Relaxed structures: Fm-3m K2SiF6(111) on Fm-3m BaF2(111)

4 cells of K2SiF6(111) on 7 of BaF2(111), with [10-1] along [2-31]; the film is strained by +3.0% and +3.0% in the plane and −2.0% along its normal. The learned potential PET-MAD placed the film on the substrate, for up to three pairs of terminations. DFT then relaxed up to 6 Å on each side of the interface, with the rest of the substrate held and the rest of the film rigid, and the same atoms of each slab alone.

The interface (42 Ba, 180 F, 32 K and 16 Si atoms), relaxed in r2SCAN+rVV10:
270
Lattice="-2.1762 11.3079 0 -8.7048 -7.5386 0 0 0 50.4" pbc="T T F"
F -6.528 -3.771 6.554
F -8.704 -0.002 6.554
F -4.352 -0.002 6.554
F -6.528 3.768 6.554
F -2.176 3.768 6.554
F -4.352 7.537 6.554
F -2.176 11.306 6.554
Ba -8.708 -2.518 7.379
Ba -4.355 -2.518 7.379
Ba -6.532 1.251 7.379
Ba -2.179 1.251 7.379
Ba -8.708 5.02 7.379
Ba -4.355 5.02 7.379
Ba -2.179 8.79 7.379
F -8.706 -5.029 8.286
F -6.529 -1.26 8.286
F -2.177 -1.26 8.286
F -8.706 2.509 8.286
F -4.353 2.509 8.286
F -6.529 6.278 8.286
F -2.177 6.278 8.286
F -8.704 -2.511 10.023
F -4.352 -2.511 10.023
F -6.528 1.258 10.023
F -2.175 1.258 10.023
F -8.704 5.028 10.023
F -4.352 5.028 10.023
F -2.175 8.797 10.023
Ba -8.709 -5.026 10.932
Ba -6.533 -1.257 10.932
Ba -2.181 -1.257 10.932
Ba -8.709 2.512 10.932
Ba -4.357 2.512 10.932
Ba -6.533 6.282 10.932
Ba -2.181 6.282 10.932
F -6.529 -3.769 11.834
F -8.705 0 11.834
F -4.352 0 11.834
F 0 0 11.834
F -6.529 3.769 11.834
F -2.176 3.769 11.834
F -4.352 7.539 11.834
F -8.705 -5.026 13.61
F -6.529 -1.256 13.61
F -2.176 -1.256 13.61
F -8.705 2.513 13.61
F -4.352 2.513 13.61
F -6.529 6.282 13.61
F -2.176 6.282 13.61
Ba -6.529 -3.769 14.499
Ba -8.705 0 14.499
Ba -4.352 0 14.499
Ba 0 0 14.499
Ba -6.529 3.769 14.499
Ba -2.176 3.769 14.499
Ba -4.352 7.539 14.499
F -8.705 -2.513 15.387
F -4.352 -2.513 15.387
F -6.529 1.256 15.387
F -2.176 1.256 15.387
F -8.705 5.026 15.387
F -4.352 5.026 15.387
F -2.176 8.795 15.387
F -6.529 -3.769 17.164
F -8.705 0 17.164
F -4.352 0 17.164
F 0 0 17.164
F -6.529 3.769 17.164
F -2.176 3.769 17.164
F -4.352 7.539 17.164
Ba -8.705 -2.513 18.053
Ba -4.352 -2.513 18.053
Ba -6.529 1.256 18.053
Ba -2.176 1.256 18.053
Ba -8.705 5.026 18.053
Ba -4.352 5.026 18.053
Ba -2.176 8.795 18.053
F -8.705 -5.026 18.941
F -6.529 -1.256 18.941
F -2.176 -1.256 18.941
F -8.705 2.513 18.941
F -4.352 2.513 18.941
F -6.529 6.282 18.941
F -2.176 6.282 18.941
F -8.705 -2.513 20.718
F -4.352 -2.513 20.718
F -6.529 1.256 20.718
F -2.176 1.256 20.718
F -8.705 5.026 20.718
F -4.352 5.026 20.718
F -2.176 8.795 20.718
Ba -8.717 -5.029 21.586
Ba -2.194 -1.254 21.629
Ba -6.517 -1.242 21.63
Ba -8.697 2.503 21.583
Ba -4.345 2.496 21.628
Ba -6.525 6.296 21.583
Ba -2.176 6.282 21.643
F -6.556 -3.76 22.495
F -8.688 0 22.532
F -6.508 3.789 22.49
F -2.184 3.756 22.531
F -4.361 7.554 22.53
F -2.17 11.279 22.496
F -4.351 0.001 22.587
F -8.749 -5.094 24.212
F -8.627 2.507 24.209
F -6.565 6.357 24.208
F -6.478 -1.215 24.301
F -2.232 -1.233 24.301
F -4.341 2.455 24.298
F -2.176 6.285 24.272
Ba -6.636 -3.796 25.088
Ba -10.804 3.686 25.089
Ba -6.498 3.878 25.078
Ba -8.658 0.034 25.173
Ba -2.169 3.72 25.173
Ba -4.404 7.561 25.172
Ba -4.351 0.006 25.334
F -8.766 -2.477 25.797
F -8.705 5.024 25.809
F -4.295 5.065 25.798
F -2.173 8.715 25.814
F -4.496 -2.585 26.081
F -2.033 1.176 26.08
F -6.524 1.429 26.082
F -7.711 -4.611 28.273
F -9.023 0.852 28.278
F -9.505 3.224 28.284
F -1.309 3.676 28.272
F -6.702 5.282 28.284
K -2.173 6.325 28.297
F -4.89 6.887 28.272
K -5.344 -3.059 28.439
F -3.378 -0.959 28.392
F -5.695 -0.309 28.395
K -1.166 0.721 28.438
F -3.973 1.374 28.392
K -6.532 2.446 28.433
F -8.189 -2.248 28.471
F -4.422 4.498 28.476
F -2.621 9.186 28.477
Si -8.659 -3.642 29.279
Si -9.881 1.919 29.288
Si -5.383 5.611 29.285
Si -4.347 0.037 29.356
F -9.125 -5.017 30.183
F -8.455 2.19 30.191
F -6.331 6.712 30.188
F -7.335 -3.456 30.34
F -9.62 -2.686 30.318
F -3.006 0.374 30.347
F -10.241 0.61 30.323
F -5.308 1.03 30.349
F -5.889 4.377 30.349
F -4.07 5.96 30.32
F -4.724 -1.291 30.351
K -7.644 -0.552 30.442
F -10.695 2.978 30.35
K -3.211 3.187 30.442
K -8.699 5.066 30.354
K -4.364 8.787 30.443
K -8.7 -3.729 32.755
K -4.347 0.04 32.755
K -9.788 1.925 32.755
K -5.435 5.694 32.755
F -7.898 -6.455 32.852
F -6.02 -4.946 32.852
F -3.546 -2.686 32.852
F -6.739 -1.675 32.852
F -1.667 -1.177 32.852
F -8.986 -0.802 32.852
F -7.108 0.708 32.852
F -2.387 2.095 32.852
F -4.634 2.968 32.852
F -7.827 3.979 32.852
F -2.755 4.477 32.852
F -3.475 7.749 32.852
Si -7.611 -0.59 33.83
Si -3.259 3.179 33.83
Si -8.699 5.064 33.83
Si -4.347 8.833 33.83
F -7.395 -5.16 34.807
F -8.116 -1.887 34.808
F -3.043 -1.391 34.807
F -6.235 -0.378 34.807
F -8.483 0.494 34.807
F -3.763 1.882 34.808
F -1.883 3.391 34.807
F -9.204 3.767 34.808
F -4.131 4.263 34.807
F -7.323 5.276 34.807
F -4.851 7.536 34.808
F -2.971 9.045 34.807
K -5.436 -3.103 34.904
K -1.084 0.666 34.904
K -6.524 2.551 34.904
K -2.172 6.32 34.904
K -7.611 -0.588 37.229
K -3.259 3.181 37.229
K -8.7 5.066 37.229
K -4.347 8.835 37.229
F -6.81 -3.314 37.327
F -4.932 -1.805 37.326
F -2.458 0.455 37.327
F -5.651 1.467 37.326
F -0.579 1.964 37.326
F -7.898 2.34 37.327
F -6.02 3.849 37.326
F -1.299 5.236 37.326
F -3.546 6.109 37.327
F -6.739 7.12 37.326
F -1.667 7.618 37.326
F -2.387 10.89 37.326
Si -5.435 -3.103 38.304
Si -1.083 0.666 38.304
Si -6.523 2.551 38.304
Si -2.171 6.32 38.304
F -8.411 -6.66 39.282
F -5.939 -4.4 39.282
F -4.059 -2.891 39.282
F -6.307 -2.019 39.282
F -9.499 -1.006 39.282
F -1.587 -0.631 39.282
F -7.028 1.254 39.282
F -1.954 1.751 39.282
F -5.147 2.763 39.282
F -7.395 3.635 39.282
F -2.675 5.023 39.282
F -3.043 7.404 39.282
K -8.701 -3.731 39.378
K -4.348 0.038 39.378
K -9.789 1.923 39.378
K -5.436 5.692 39.378
K -5.432 -3.099 41.715
K -1.079 0.671 41.715
K -6.52 2.555 41.715
K -2.167 6.325 41.715
F -7.811 -4.789 41.856
F -8.217 -2.426 41.859
F -3.459 -1.019 41.856
F -5.708 -0.188 41.857
F -8.899 0.865 41.856
F -3.864 1.343 41.859
F -9.305 3.228 41.859
F -1.356 3.581 41.857
F -4.547 4.635 41.856
F -6.796 5.466 41.857
F -4.952 6.997 41.859
F -2.444 9.235 41.857
Si -8.696 -3.726 42.852
Si -4.344 0.044 42.852
Si -9.784 1.928 42.852
Si -5.432 5.698 42.852
F -9.182 -5.037 43.799
F -7.319 -3.491 43.803
F -9.589 -2.652 43.803
F -4.829 -1.268 43.799
K -7.607 -0.585 43.808
F -2.966 0.278 43.803
F -10.27 0.617 43.799
F -5.237 1.117 43.803
F -8.407 2.163 43.803
F -10.677 3.002 43.803
K -3.255 3.184 43.808
F -5.918 4.386 43.799
K -8.695 5.069 43.808
F -4.054 5.932 43.803
F -6.325 6.771 43.803
K -4.343 8.838 43.808

The strained slab of Fm-3m K2SiF6(111) alone (96 F, 32 K and 16 Si atoms), relaxed in r2SCAN+rVV10:
144
Lattice="-2.1762 11.3079 0 -8.7048 -7.5386 0 0 0 28.8" pbc="T T F"
F -7.798 -4.795 6.683
K -5.435 -3.095 6.678
F -8.224 -2.41 6.679
F -3.446 -1.025 6.683
F -5.724 -0.202 6.681
K -1.083 0.674 6.678
F -8.884 0.861 6.683
F -3.872 1.36 6.679
K -6.524 2.559 6.678
F -9.314 3.245 6.68
F -1.372 3.567 6.682
F -4.534 4.629 6.682
F -6.812 5.452 6.682
K -2.171 6.328 6.678
F -4.961 7.014 6.68
F -2.459 9.219 6.682
Si -8.699 -3.724 7.628
Si -4.347 0.046 7.628
Si -9.787 1.93 7.628
Si -5.435 5.699 7.628
F -9.17 -5.024 8.628
F -7.336 -3.48 8.625
F -9.591 -2.664 8.625
F -4.818 -1.255 8.627
F -2.984 0.29 8.626
F -10.257 0.628 8.628
F -5.239 1.106 8.625
F -8.424 2.177 8.626
F -10.681 2.989 8.625
F -5.905 4.397 8.628
F -4.071 5.944 8.625
F -6.327 6.759 8.626
K -7.611 -0.584 8.749
K -3.259 3.186 8.749
K -8.699 5.07 8.749
K -4.346 8.84 8.749
K -8.698 -3.724 11.09
K -4.346 0.045 11.09
K -9.786 1.93 11.09
K -5.434 5.699 11.09
F -7.897 -6.45 11.188
F -6.018 -4.941 11.187
F -3.544 -2.681 11.188
F -6.738 -1.669 11.187
F -1.666 -1.172 11.187
F -8.985 -0.796 11.188
F -7.106 0.713 11.187
F -2.385 2.1 11.187
F -4.633 2.973 11.188
F -7.826 3.985 11.187
F -2.754 4.482 11.187
F -3.473 7.754 11.187
Si -7.61 -0.585 12.165
Si -3.257 3.185 12.165
Si -8.698 5.069 12.165
Si -4.345 8.838 12.165
F -7.394 -5.154 13.142
F -8.114 -1.882 13.143
F -3.041 -1.385 13.142
F -6.234 -0.373 13.142
F -8.482 0.499 13.142
F -3.762 1.887 13.143
F -1.881 3.397 13.142
F -9.202 3.772 13.143
F -4.129 4.269 13.142
F -7.322 5.281 13.142
F -4.85 7.541 13.143
F -2.969 9.05 13.142
K -5.435 -3.098 13.239
K -1.083 0.671 13.239
K -6.523 2.556 13.239
K -2.171 6.325 13.239
K -7.61 -0.583 15.564
K -3.258 3.186 15.564
K -8.698 5.071 15.564
K -4.346 8.84 15.564
F -6.809 -3.309 15.662
F -4.93 -1.8 15.662
F -2.456 0.46 15.662
F -5.65 1.472 15.661
F -0.578 1.969 15.662
F -7.897 2.345 15.662
F -6.018 3.854 15.662
F -1.297 5.241 15.661
F -3.544 6.114 15.662
F -6.738 7.126 15.661
F -1.666 7.623 15.662
F -2.385 10.895 15.661
Si -5.433 -3.098 16.639
Si -1.081 0.672 16.639
Si -6.521 2.556 16.639
Si -2.169 6.326 16.639
F -8.41 -6.655 17.617
F -5.938 -4.395 17.617
F -4.058 -2.885 17.617
F -6.305 -2.013 17.617
F -9.498 -1.001 17.617
F -1.585 -0.625 17.617
F -7.026 1.259 17.617
F -1.953 1.756 17.617
F -5.146 2.768 17.617
F -7.394 3.641 17.617
F -2.674 5.028 17.617
F -3.041 7.41 17.617
K -8.699 -3.726 17.714
K -4.347 0.043 17.714
K -9.787 1.928 17.714
K -5.435 5.697 17.714
K -5.43 -3.093 20.051
K -1.078 0.676 20.051
K -6.518 2.561 20.051
K -2.166 6.33 20.051
F -7.81 -4.783 20.191
F -8.215 -2.42 20.195
F -3.457 -1.014 20.191
F -5.707 -0.183 20.192
F -8.898 0.871 20.191
F -3.863 1.349 20.195
F -9.303 3.233 20.195
F -1.354 3.586 20.192
F -4.545 4.64 20.191
F -6.795 5.471 20.192
F -4.951 7.003 20.195
F -2.442 9.24 20.192
Si -8.695 -3.72 21.188
Si -4.342 0.049 21.188
Si -9.783 1.933 21.188
Si -5.431 5.703 21.188
F -9.18 -5.032 22.134
F -7.317 -3.486 22.138
F -9.588 -2.647 22.138
F -4.828 -1.262 22.134
K -7.606 -0.58 22.143
F -2.965 0.284 22.138
F -10.268 0.622 22.134
F -5.235 1.123 22.138
F -8.405 2.168 22.138
F -10.676 3.007 22.138
K -3.253 3.189 22.143
F -5.916 4.392 22.134
K -8.694 5.074 22.143
F -4.053 5.938 22.138
F -6.323 6.777 22.138
K -4.342 8.843 22.143
